Relaxed structures from a DFT study of these cases:
- Cl on S's site with added H near the interface of amorphous HfO2 on monolayer MoS2
- Cl on S's site near the interface of amorphous HfO2 on monolayer MoS2

They can include metastable forms and reference structures, such as a clean host or a free molecule. Learned potentials proposed many of the starting structures, and made any amorphous part.

A periodic cell (ClH9Hf46Mo16O96S31, charge -4), relaxed in r2SCAN+rVV10:
199
Lattice="12.6898 0 0 0 10.9897 0 0 0 19.6023" pbc="T T T"
S 6.777 1.474 1.326
S 3.529 1.502 1.399
S 10.018 1.477 1.428
S 5.197 4.184 1.412
S 8.413 4.278 1.373
S 3.561 6.981 1.441
S 6.79 6.965 1.407
S 9.959 6.99 1.45
S 5.155 9.719 1.423
S 8.364 9.807 1.444
S 0.401 1.507 1.52
S 1.98 4.239 1.484
S 11.51 4.225 1.515
S 0.428 7.013 1.462
S 1.989 9.76 1.456
S 11.535 9.777 1.49
Mo 5.158 0.569 2.851
Mo 8.376 0.737 2.945
Mo 6.911 3.293 2.879
Mo 5.196 6.048 2.948
Mo 6.728 8.801 2.946
Mo 2.008 0.589 3.029
Mo 3.591 3.295 2.987
Mo 9.813 3.265 2.992
Mo 2.015 6.072 3.024
Mo 8.364 6.058 2.994
Mo 11.548 6.107 3.023
Mo 0.432 8.829 3.028
Mo 3.592 8.819 2.989
Mo 9.94 8.83 2.992
Mo 11.522 0.592 3.082
Mo 0.441 3.332 3.072
S 8.276 9.826 4.444
S 3.695 1.474 4.525
S 5.28 4.163 4.455
S 11.453 4.237 4.546
S 3.647 6.976 4.537
S 6.756 6.981 4.506
S 5.217 9.807 4.505
S 0.43 1.501 4.613
S 2.072 4.246 4.598
S 8.289 4.205 4.623
S 0.452 6.992 4.589
S 9.919 7.001 4.561
S 2.034 9.738 4.577
S 11.511 9.708 4.566
S 9.834 1.45 4.739
Cl 6.46 1.636 6.325
H 8.215 10.134 6.597
H 10.783 7.341 6.716
H 8.415 3.377 7.2
H 5.623 5.484 7.198
H 4.397 1.178 7.256
O 1.741 1.917 7.276
Hf 10.028 1.153 7.403
O 11.484 7.44 7.386
O 8.597 10.559 7.383
O 11.323 10.695 7.393
O 11.35 2.558 7.457
O 5.991 6.302 7.557
O 2.952 6.569 7.604
O 0.891 4.698 7.653
O 4.659 3.844 7.842
O 3.564 9.731 7.893
O 1.165 9.622 8.008
O 8.401 2.906 8.057
O 4.338 1.07 8.227
Hf 2.919 4.684 8.234
Hf 2.207 0.354 8.355
Hf 0.349 2.808 8.369
O 10.379 4.95 8.427
Hf 11.895 9.207 8.442
O 6.835 8.909 8.506
Hf 6.074 2.659 8.565
Hf 12.127 5.786 8.583
Hf 2.563 8.104 8.686
Hf 5.268 10.106 8.853
O 0.625 7.413 9.144
O 6.738 0.597 9.239
O 0.345 1.056 9.346
Hf 6.502 6.961 9.269
O 9.694 0.708 9.394
O 8.435 6.408 9.434
Hf 8.394 10.029 9.38
O 10.008 8.813 9.461
O 2.314 3.177 9.572
O 6.787 4.432 9.55
Hf 8.934 4.38 9.634
O 4.59 8.007 9.604
O 0.006 4.216 10.034
O 2.928 5.586 10.105
O 2.444 0.114 10.347
O 12.447 9.635 10.39
O 5.275 2.506 10.457
O 11.459 6.514 10.452
O 10.444 3.182 10.621
O 2.366 8.235 10.841
O 5.043 10.531 10.766
O 7.725 8.503 10.864
O 7.848 2.624 10.951
Hf 9.499 7.334 10.97
O 5.809 6.183 11.111
Hf 0.439 0.464 11.239
Hf 0.178 7.856 11.225
Hf 9.585 1.531 11.262
O 8.143 10.905 11.31
Hf 6.364 1.032 11.381
Hf 2.084 4.02 11.366
O 9.543 5.325 11.445
Hf 3.912 6.855 11.361
Hf 6.094 4.112 11.537
Hf 11.472 4.678 11.677
Hf 3.312 10.108 11.869
O 0.765 5.551 11.986
O 1.055 2.279 12.095
O 11.311 0.726 12.176
O 4.108 4.345 12.193
O 10.934 8.227 12.154
O 4.566 8.554 12.465
O 1.364 10.226 12.533
Hf 7.533 9.287 12.761
O 6.119 2.415 13.009
O 7.456 4.642 13.019
O 8.568 7.381 13.004
O 3.824 0.548 13.065
O 0.784 7.9 13.096
O 3.033 6.568 13.211
O 6.41 10.872 13.176
O 9.08 1.69 13.264
O 11.607 3.586 13.387
O 9.234 9.822 13.511
O 2.028 4.051 13.641
O 11.479 6.155 13.699
Hf 1.054 6.088 14.044
Hf 10.449 0.366 14.127
Hf 10.332 7.944 14.093
Hf 0.609 2.6 14.155
O 5.303 5.964 14.163
Hf 7.799 2.983 14.298
Hf 3.89 4.506 14.426
Hf 7.345 6.265 14.383
Hf 4.345 7.785 14.351
O 6.491 8.306 14.398
Hf 0.879 9.456 14.433
Hf 5.181 0.869 14.463
O 11.53 9.603 14.544
O 0.991 0.547 14.67
O 2.836 9.089 14.853
O 4.046 2.513 15.064
O 9.286 6.168 15.148
Hf 10.841 4.78 15.212
O 11.719 1.762 15.332
O 9.467 3.263 15.44
O 0.213 4.569 15.351
O 0.61 7.541 15.432
O 7.09 4.521 15.484
O 2.673 5.79 15.508
O 6.793 1.771 15.564
O 4.986 10.252 15.651
O 9.469 0.527 15.789
O 9.233 8.693 15.866
O 1.529 2.61 16.1
O 4.524 7.753 16.35
O 4.569 4.507 16.532
O 11.265 6.527 16.483
O 7.146 6.909 16.451
Hf 6.378 8.856 16.645
Hf 0.558 0.729 16.721
O 0.912 9.685 16.663
Hf 3.196 9.528 16.869
Hf 10.494 2.079 17.041
Hf 3.504 2.5 17.053
Hf 9.447 7.117 17.147
O 7.373 10.521 17.067
O 2.624 0.538 17.239
O 11.107 4.069 17.162
Hf 0.504 3.997 17.325
Hf 6.499 5.051 17.324
Hf 0.099 7.737 17.313
O 11.352 0.124 17.379
Hf 9.531 10.192 17.362
Hf 3.098 6.008 17.474
Hf 6.979 1.501 17.596
O 2.336 7.926 17.776
O 5.029 1.607 17.857
O 0.91 5.934 17.866
O 10.866 8.49 17.932
O 12.512 2.21 17.992
O 7.152 3.402 18.045
O 2.536 4.019 18.018
O 4.942 9.369 18.106
O 9.021 1.23 18.151
O 8.436 5.643 18.184
O 8.183 8.518 18.218
O 4.976 6.046 18.465
H 8.735 5.018 18.867
H 5.08 9.742 19.001
H 8.086 8.543 19.186
H 5.12 6.458 19.33

A periodic cell (ClH9Hf46Mo16O96S31, charge -3, net moment 1 μB), relaxed in r2SCAN+rVV10:
199
Lattice="12.6898 0 0 0 10.9897 0 0 0 19.6023" pbc="T T T"
S 4.102 0.985 1.29
S 7.324 1.033 1.325
S 2.454 3.743 1.344
S 5.736 3.779 1.321
S 0.892 0.988 1.407
S 0.905 6.501 1.411
S 4.086 6.486 1.371
S 2.51 9.227 1.353
S 5.735 9.206 1.404
S 8.92 3.778 1.48
S 12.017 3.756 1.452
S 7.351 6.531 1.461
S 10.475 6.52 1.481
S 12.037 9.278 1.488
S 10.474 1.007 1.554
S 8.917 9.311 1.57
Mo 5.697 0.117 2.839
Mo 4.117 2.831 2.791
Mo 2.539 0.091 2.86
Mo 7.258 2.839 2.943
Mo 2.517 5.561 2.923
Mo 5.699 5.577 2.922
Mo 4.111 8.329 2.925
Mo 0.945 2.824 2.97
Mo 8.886 5.601 3.038
Mo 12.054 5.587 3.015
Mo 0.961 8.321 2.971
Mo 7.277 8.342 3.018
Mo 12.094 0.08 3.06
Mo 8.768 0.214 3.054
Mo 10.475 2.87 3.059
Mo 10.52 8.302 3.063
S 5.622 3.698 4.448
S 1.061 1.008 4.529
S 2.607 3.683 4.454
S 0.998 6.484 4.534
S 4.109 6.483 4.465
S 7.24 6.494 4.54
S 2.571 9.278 4.474
S 5.646 9.319 4.485
S 10.468 1.039 4.644
S 7.1 1.064 4.561
S 8.819 3.757 4.571
S 12.101 3.771 4.563
S 10.481 6.482 4.62
S 12.122 9.235 4.577
S 8.862 9.289 4.567
Cl 3.964 0.712 5.841
H 8.978 10.157 6.634
H 11.474 7.55 6.779
H 9.033 3.516 7.112
H 5.179 1.261 7.197
O 12.032 10.746 7.249
Hf 10.799 1.221 7.37
O 12.109 2.629 7.411
H 6.324 5.605 7.358
O 12.231 7.621 7.377
O 9.247 10.753 7.352
O 2.674 2.495 7.529
O 6.82 6.402 7.596
O 1.613 4.893 7.691
O 3.749 6.588 7.768
O 8.985 2.991 7.935
O 5.47 3.939 7.89
O 1.972 9.838 7.922
O 4.392 9.886 8.027
Hf 3.038 0.594 8.2
O 5.415 1.227 8.17
Hf 3.642 4.636 8.318
O 11.133 5.064 8.368
Hf 0.049 9.384 8.41
Hf 1.016 3.02 8.473
O 7.676 9.016 8.534
Hf 0.179 5.973 8.583
Hf 3.351 8.254 8.648
Hf 6.862 2.802 8.706
Hf 6.122 10.241 8.876
O 1.384 7.63 9.097
O 1.131 1.165 9.236
O 7.604 0.758 9.26
O 10.522 0.839 9.348
Hf 7.322 7.057 9.316
Hf 9.218 10.148 9.39
O 9.272 6.552 9.451
O 10.836 8.96 9.458
Hf 9.745 4.513 9.64
O 7.591 4.615 9.619
O 5.444 8.131 9.618
O 3.028 3.319 9.8
O 0.655 4.421 9.973
O 3.865 5.615 10.236
O 3.288 0.296 10.257
O 0.575 9.828 10.366
O 6.096 2.659 10.527
O 12.295 6.682 10.492
O 11.25 3.309 10.611
O 3.171 8.396 10.762
O 5.916 10.668 10.783
O 8.678 2.757 10.916
O 8.565 8.642 10.89
Hf 10.336 7.472 10.984
Hf 1.319 0.658 11.169
O 6.627 6.332 11.207
Hf 0.988 8.071 11.206
O 9.002 0.046 11.311
Hf 10.441 1.648 11.25
Hf 4.739 7.082 11.317
Hf 7.233 1.161 11.416
O 10.372 5.453 11.424
Hf 3.099 4.159 11.57
Hf 6.966 4.267 11.623
Hf 12.313 4.813 11.699
Hf 4.144 10.324 11.827
O 1.62 5.569 12.031
O 12.17 0.871 12.142
O 1.905 2.412 12.157
O 11.773 8.405 12.16
O 5.048 4.318 12.39
O 5.314 8.743 12.509
O 2.194 10.386 12.486
Hf 8.396 9.419 12.784
O 4.688 0.761 13.01
O 7.039 2.533 13.033
O 9.43 7.517 13.024
O 8.343 4.784 13.058
O 1.661 8.025 13.057
O 7.264 0.006 13.182
O 9.943 1.842 13.245
O 3.892 6.641 13.166
O 12.439 3.71 13.417
O 10.091 9.973 13.522
O 12.321 6.289 13.686
O 2.908 4.165 13.764
Hf 1.919 6.22 14.045
Hf 11.313 0.515 14.109
Hf 11.199 8.083 14.098
Hf 1.457 2.725 14.182
O 6.163 6.098 14.231
Hf 8.681 3.123 14.321
Hf 8.199 6.412 14.415
Hf 5.159 7.89 14.357
O 7.326 8.441 14.396
Hf 1.731 9.598 14.403
Hf 6.029 1.022 14.451
Hf 4.773 4.629 14.522
O 12.389 9.754 14.538
O 1.865 0.675 14.683
O 3.668 9.21 14.861
O 4.91 2.627 15.14
Hf 11.704 4.916 15.22
O 10.136 6.29 15.163
O 12.581 1.876 15.35
O 1.072 4.716 15.377
O 1.429 7.687 15.4
O 10.334 3.389 15.469
O 7.94 4.652 15.515
O 3.573 6.02 15.522
O 7.649 1.911 15.562
O 5.83 10.419 15.619
O 10.325 0.665 15.776
O 10.087 8.823 15.851
O 2.381 2.731 16.139
O 5.391 7.957 16.373
O 12.113 6.659 16.478
O 8.002 7.06 16.475
O 5.416 4.636 16.595
Hf 7.217 9.018 16.612
Hf 1.404 0.849 16.736
O 1.755 9.811 16.654
Hf 4.033 9.656 16.86
Hf 11.356 2.213 17.052
Hf 4.35 2.59 17.11
Hf 10.295 7.247 17.143
O 8.224 10.664 17.073
O 11.962 4.205 17.183
O 3.463 0.66 17.273
Hf 7.341 5.194 17.345
Hf 0.949 7.873 17.291
Hf 10.387 10.319 17.328
O 12.195 0.252 17.398
Hf 1.357 4.119 17.35
Hf 3.933 6.138 17.521
Hf 7.845 1.651 17.561
O 3.188 8.061 17.78
O 5.894 1.673 17.888
O 1.761 6.07 17.86
O 11.724 8.619 17.911
O 0.666 2.332 18.013
O 3.386 4.147 18.044
O 7.935 3.539 18.107
O 5.793 9.637 18.1
O 9.867 1.394 18.153
O 9.301 5.742 18.184
O 9.07 8.668 18.22
O 5.828 6.237 18.464
H 5.952 10.458 18.59
H 9.664 5.051 18.752
H 8.961 8.712 19.193
H 6.016 6.744 19.266

A periodic cell (ClH9Hf46Mo16O96S31, charge +1, net moment 1 μB), relaxed in r2SCAN+rVV10:
199
Lattice="12.6898 0 0 0 10.9897 0 0 0 19.6023" pbc="T T T"
S 7.795 1.445 1.436
S 1.46 1.425 1.525
S 10.983 1.444 1.494
S 6.157 4.181 1.517
S 9.381 4.159 1.488
S 12.57 4.166 1.502
S 1.455 6.93 1.505
S 7.763 6.909 1.47
S 10.969 6.904 1.451
S 3.032 9.71 1.524
S 6.19 9.654 1.486
S 9.384 9.695 1.465
S 12.576 9.685 1.463
S 4.598 1.444 1.578
S 3.039 4.185 1.56
S 4.58 6.954 1.551
Mo 6.258 0.492 2.981
Mo 9.37 0.532 3.015
Mo 7.776 3.267 3.034
Mo 9.367 6.007 3.015
Mo 12.548 6.01 3.042
Mo 7.784 8.746 3.017
Mo 10.978 8.75 2.993
Mo 2.994 0.518 3.116
Mo 12.54 0.506 3.058
Mo 1.444 3.259 3.096
Mo 4.605 3.295 3.12
Mo 10.966 3.268 3.06
Mo 3.018 6.024 3.101
Mo 6.193 6.022 3.065
Mo 1.442 8.761 3.055
Mo 4.608 8.779 3.088
S 9.386 9.654 4.525
S 1.382 1.419 4.636
S 7.778 1.434 4.584
S 10.921 1.421 4.607
S 6.23 4.205 4.623
S 9.362 4.19 4.594
S 12.533 4.198 4.624
S 1.417 6.937 4.629
S 4.625 6.946 4.643
S 7.802 6.938 4.588
S 10.938 6.929 4.556
S 12.533 9.646 4.58
S 3.007 9.661 4.643
S 6.23 9.693 4.607
S 3.017 4.21 4.671
Cl 4.502 1.503 4.838
H 8.97 10.118 6.654
H 11.193 7.316 7.003
H 4.87 1.435 7.216
H 9.021 3.417 7.161
O 2.489 1.935 7.271
H 6.287 5.423 7.348
O 11.874 10.607 7.282
O 9.114 10.776 7.345
O 12.068 2.536 7.354
O 12.07 7.428 7.39
Hf 10.723 1.153 7.526
O 6.7 6.283 7.525
O 1.597 4.702 7.621
O 3.642 6.553 7.598
O 5.352 3.796 7.773
O 8.924 2.83 7.933
O 1.808 9.644 7.918
O 4.225 9.776 7.864
O 5.179 1.113 8.078
Hf 3.608 4.668 8.268
O 10.996 4.93 8.342
Hf 2.852 0.34 8.352
Hf 1.04 2.82 8.362
Hf 12.551 9.193 8.424
O 7.526 8.931 8.466
Hf 0.085 5.754 8.573
Hf 3.219 8.121 8.629
Hf 6.726 2.672 8.698
Hf 5.946 10.115 8.818
O 1.278 7.426 9.061
O 7.397 0.647 9.207
O 0.984 1.03 9.283
Hf 7.183 6.969 9.264
O 10.416 0.697 9.423
O 9.113 6.423 9.41
O 10.654 8.834 9.412
Hf 9.049 10.043 9.393
O 5.275 8.04 9.547
O 2.947 3.178 9.583
Hf 9.602 4.395 9.624
O 7.445 4.461 9.558
O 0.555 4.201 9.922
O 3.69 5.531 10.133
O 3.116 0.144 10.322
O 12.143 6.513 10.428
O 0.425 9.639 10.35
O 5.908 2.542 10.483
O 11.074 3.174 10.604
O 5.716 10.543 10.725
O 3.031 8.25 10.755
O 8.399 8.516 10.841
O 8.483 2.62 10.916
Hf 10.176 7.336 10.958
O 6.474 6.208 11.115
Hf 1.1 0.479 11.216
Hf 0.853 7.869 11.183
Hf 10.246 1.543 11.306
Hf 4.587 6.938 11.314
O 8.798 10.921 11.287
Hf 7.016 1.035 11.412
Hf 2.888 3.98 11.439
O 10.22 5.325 11.398
Hf 6.796 4.147 11.582
Hf 12.162 4.654 11.658
O 1.477 5.446 11.945
Hf 3.993 10.161 11.866
O 1.744 2.273 12.08
O 11.616 8.234 12.126
O 11.985 0.724 12.177
O 4.838 4.245 12.271
O 5.211 8.587 12.474
O 2.036 10.232 12.496
Hf 8.216 9.278 12.757
O 4.546 0.635 12.989
O 6.832 2.423 13.014
O 8.169 4.657 13.025
O 9.248 7.379 12.986
O 1.481 7.875 13.04
O 3.725 6.541 13.143
O 7.093 10.863 13.168
O 9.759 1.687 13.277
O 12.282 3.557 13.371
O 9.918 9.82 13.499
O 12.168 6.13 13.64
O 2.742 4.015 13.668
Hf 1.755 6.062 13.997
Hf 11.135 0.346 14.138
Hf 1.298 2.576 14.148
Hf 11.028 7.928 14.063
O 5.991 5.94 14.182
Hf 8.506 3.005 14.292
Hf 5.005 7.745 14.337
Hf 5.868 0.876 14.449
Hf 8.027 6.275 14.391
O 7.159 8.305 14.388
Hf 1.568 9.438 14.395
Hf 4.603 4.461 14.451
O 12.217 9.583 14.543
O 1.687 0.527 14.666
O 3.53 9.093 14.822
O 4.748 2.486 15.121
O 9.97 6.155 15.126
Hf 11.539 4.767 15.175
O 12.415 1.741 15.342
O 0.909 4.551 15.325
O 1.333 7.521 15.383
O 7.485 1.776 15.532
O 10.16 3.254 15.455
O 7.778 4.518 15.503
O 3.4 5.814 15.474
O 5.676 10.286 15.649
O 10.143 0.526 15.805
O 9.894 8.702 15.866
O 2.231 2.583 16.108
O 11.957 6.548 16.398
O 5.217 7.788 16.36
O 7.821 6.917 16.461
O 5.255 4.489 16.588
Hf 7.057 8.883 16.591
O 1.608 9.662 16.64
Hf 1.247 0.706 16.717
Hf 3.866 9.502 16.843
Hf 11.194 2.076 17.038
Hf 4.201 2.447 17.094
Hf 10.137 7.103 17.101
O 8.046 10.524 17.148
O 11.8 4.078 17.159
O 3.311 0.516 17.291
Hf 1.192 3.974 17.297
Hf 7.171 5.06 17.324
Hf 0.788 7.72 17.251
O 12.039 0.107 17.399
Hf 3.771 5.979 17.446
Hf 10.223 10.175 17.356
Hf 7.715 1.543 17.511
O 1.59 5.916 17.849
O 3.036 7.905 17.798
O 5.769 1.557 17.915
O 11.563 8.454 17.933
O 0.509 2.199 18.011
O 3.217 3.989 18.047
O 7.803 3.428 18.135
O 5.618 9.438 18.128
O 9.719 1.259 18.191
O 9.139 5.648 18.213
O 8.894 8.496 18.23
O 5.643 6.08 18.501
H 5.808 10.307 18.513
H 9.518 4.865 18.63
H 5.803 6.877 19.023
H 8.755 8.319 19.166

A periodic cell (ClH9Hf46Mo16O96S31, charge +1, net moment 1 μB), relaxed in r2SCAN+rVV10:
199
Lattice="12.6898 0 0 0 10.9897 0 0 0 19.6023" pbc="T T T"
S 1.34 1.455 1.536
S 7.651 1.459 1.513
S 10.858 1.476 1.537
S 2.878 4.239 1.499
S 6.111 4.238 1.463
S 9.278 4.19 1.51
S 12.443 4.194 1.512
S 10.856 6.946 1.462
S 1.329 6.97 1.485
S 4.479 7 1.519
S 7.675 6.974 1.468
S 2.918 9.749 1.512
S 9.269 9.747 1.492
S 12.454 9.728 1.473
S 6.085 9.753 1.533
S 4.487 1.478 1.578
Mo 4.508 3.384 2.986
Mo 9.258 6.049 3.026
Mo 12.439 6.045 3.043
Mo 6.097 6.065 3.032
Mo 1.332 8.789 3.046
Mo 7.676 8.792 3.039
Mo 10.866 8.786 3.01
Mo 2.89 0.54 3.116
Mo 6.097 0.545 3.111
Mo 12.435 0.536 3.081
Mo 9.252 0.56 3.068
Mo 1.328 3.292 3.092
Mo 7.672 3.304 3.053
Mo 10.856 3.309 3.09
Mo 2.904 6.061 3.061
Mo 4.503 8.817 3.076
S 1.294 1.457 4.642
S 7.683 1.488 4.636
S 10.827 1.457 4.64
S 2.947 4.223 4.621
S 6.083 4.238 4.59
S 9.25 4.237 4.617
S 12.439 4.24 4.635
S 1.325 6.962 4.616
S 4.513 6.968 4.607
S 7.682 6.965 4.589
S 10.835 6.962 4.569
S 2.894 9.679 4.636
S 6.116 9.683 4.64
S 9.279 9.674 4.558
S 12.435 9.668 4.588
Cl 4.499 1.339 4.844
H 8.999 10.121 6.67
H 11.22 7.31 7.002
H 4.942 1.362 7.189
H 9.048 3.414 7.17
O 2.519 1.924 7.256
H 6.321 5.419 7.346
O 11.903 10.609 7.293
O 12.1 2.535 7.354
O 12.098 7.422 7.39
O 9.144 10.78 7.36
Hf 10.754 1.155 7.541
O 6.73 6.278 7.533
O 1.63 4.7 7.623
O 3.676 6.551 7.604
O 5.387 3.791 7.781
O 8.955 2.824 7.94
O 1.839 9.641 7.922
O 4.257 9.768 7.867
O 5.213 1.098 8.082
Hf 2.888 0.337 8.349
Hf 3.643 4.666 8.269
O 11.024 4.925 8.347
Hf 1.077 2.816 8.356
Hf 12.58 9.187 8.426
O 7.56 8.926 8.471
Hf 0.115 5.748 8.575
Hf 3.247 8.118 8.634
Hf 6.756 2.666 8.703
Hf 5.977 10.104 8.83
O 1.306 7.422 9.062
O 7.429 0.639 9.219
O 1.02 1.029 9.283
Hf 7.214 6.964 9.27
O 10.449 0.692 9.437
O 9.144 6.418 9.417
O 10.684 8.828 9.417
Hf 9.08 10.04 9.403
O 2.98 3.171 9.579
Hf 9.633 4.39 9.631
O 7.477 4.453 9.564
O 5.307 8.036 9.554
O 0.586 4.194 9.921
O 3.721 5.523 10.136
O 3.148 0.136 10.322
O 12.175 6.508 10.431
O 0.454 9.635 10.351
O 5.938 2.535 10.487
O 11.105 3.168 10.609
O 5.747 10.538 10.735
O 3.06 8.243 10.759
O 8.43 8.512 10.848
O 8.514 2.616 10.925
Hf 10.207 7.331 10.963
O 6.505 6.202 11.119
Hf 1.13 0.474 11.215
Hf 0.883 7.865 11.185
Hf 10.279 1.539 11.316
Hf 4.617 6.931 11.318
O 8.831 10.915 11.298
Hf 7.048 1.029 11.418
Hf 2.919 3.972 11.439
O 10.253 5.32 11.404
Hf 6.827 4.141 11.587
Hf 12.195 4.648 11.66
O 1.509 5.437 11.947
Hf 4.021 10.154 11.87
O 1.776 2.267 12.081
O 11.648 8.228 12.131
O 12.018 0.719 12.183
O 4.868 4.239 12.274
O 5.238 8.58 12.478
O 2.064 10.225 12.497
Hf 8.248 9.273 12.764
O 4.571 0.626 12.998
O 6.861 2.417 13.02
O 8.2 4.651 13.031
O 9.28 7.373 12.992
O 1.513 7.868 13.043
O 3.756 6.532 13.146
O 7.121 10.856 13.174
O 9.791 1.68 13.286
O 12.313 3.55 13.373
O 9.95 9.813 13.507
O 12.2 6.123 13.644
O 2.774 4.007 13.67
Hf 1.787 6.054 13.999
Hf 11.168 0.339 14.144
Hf 1.329 2.569 14.149
Hf 11.061 7.921 14.069
O 6.024 5.933 14.185
Hf 8.537 3 14.297
Hf 5.034 7.736 14.34
Hf 8.059 6.269 14.397
O 7.189 8.299 14.393
Hf 1.599 9.431 14.397
Hf 5.897 0.869 14.453
Hf 4.634 4.454 14.453
O 12.249 9.576 14.549
O 1.716 0.52 14.668
O 3.562 9.088 14.826
O 4.78 2.481 15.125
O 10.002 6.149 15.131
Hf 11.571 4.76 15.179
O 12.445 1.735 15.347
O 0.941 4.543 15.328
O 1.366 7.514 15.385
O 7.516 1.768 15.533
O 10.19 3.248 15.461
O 7.811 4.513 15.51
O 3.433 5.808 15.476
O 5.707 10.283 15.662
O 10.175 0.519 15.811
O 9.929 8.694 15.872
O 2.263 2.574 16.11
O 11.991 6.539 16.402
O 5.247 7.782 16.36
O 7.854 6.912 16.469
O 5.289 4.485 16.592
Hf 7.088 8.875 16.595
O 1.641 9.655 16.643
Hf 1.279 0.699 16.72
Hf 3.899 9.495 16.847
Hf 11.225 2.07 17.043
Hf 4.234 2.439 17.097
Hf 10.173 7.095 17.107
O 11.832 4.071 17.162
O 8.079 10.513 17.155
O 3.343 0.509 17.296
Hf 1.226 3.966 17.299
Hf 7.201 5.053 17.33
Hf 0.824 7.712 17.256
O 12.071 0.102 17.405
Hf 3.803 5.972 17.45
Hf 10.257 10.167 17.361
Hf 7.746 1.534 17.509
O 3.067 7.898 17.799
O 5.801 1.551 17.919
O 1.626 5.907 17.852
O 11.603 8.446 17.936
O 0.542 2.193 18.014
O 3.253 3.979 18.046
O 7.834 3.418 18.136
O 5.655 9.415 18.14
O 9.747 1.251 18.196
O 9.169 5.644 18.221
O 8.942 8.491 18.244
O 5.673 6.086 18.502
H 5.846 10.278 18.538
H 9.546 4.86 18.638
H 5.832 6.89 19.012
H 8.804 8.295 19.177
